Relaxed crystal structures

AlSiCN (P3m1), no spin, relaxed in r2SCAN:
{"group": "P3m1", "cell": {"a": 3.087, "c": 10.057}, "sites": [["Al", "1a", 0, 0, 0], ["N", "1b", "1/3", "2/3", 0.0664], ["Al", "1b", "1/3", "2/3", 0.2512], ["N", "1a", 0, 0, 0.3153], ["Si", "1a", 0, 0, 0.495], ["C", "1b", "1/3", "2/3", 0.5509], ["Si", "1b", "1/3", "2/3", 0.7446], ["C", "1a", 0, 0, 0.8011]]}

Zr4CuC2N (R-3m), relaxed in r2SCAN:
{"group": "R-3m", "cell": {"a": 3.319, "c": 35.729}, "sites": [["Zr", "6c", 0, 0, 0.1292], ["Zr", "6c", 0, 0, 0.3892], ["Cu", "3a", 0, 0, 0], ["C", "6c", 0, 0, 0.242], ["N", "3b", 0, 0, 0.5]]}

Hf4MoC3N2 (R-3m), relaxed in r2SCAN:
{"group": "R-3m", "cell": {"a": 3.219, "c": 39.086}, "sites": [["Hf", "6c", 0, 0, 0.1998], ["Hf", "6c", 0, 0, 0.3965], ["Mo", "3a", 0, 0, 0], ["C", "3b", 0, 0, 0.5], ["C", "6c", 0, 0, 0.3016], ["N", "6c", 0, 0, 0.0983]]}

Hf5CN4 (R-3m), relaxed in r2SCAN:
{"group": "R-3m", "cell": {"a": 3.22, "c": 39.303}, "sites": [["Hf", "6c", 0, 0, 0.1996], ["Hf", "6c", 0, 0, 0.3992], ["Hf", "3a", 0, 0, 0], ["C", "3b", 0, 0, 0.5], ["N", "6c", 0, 0, 0.2999], ["N", "6c", 0, 0, 0.0985]]}
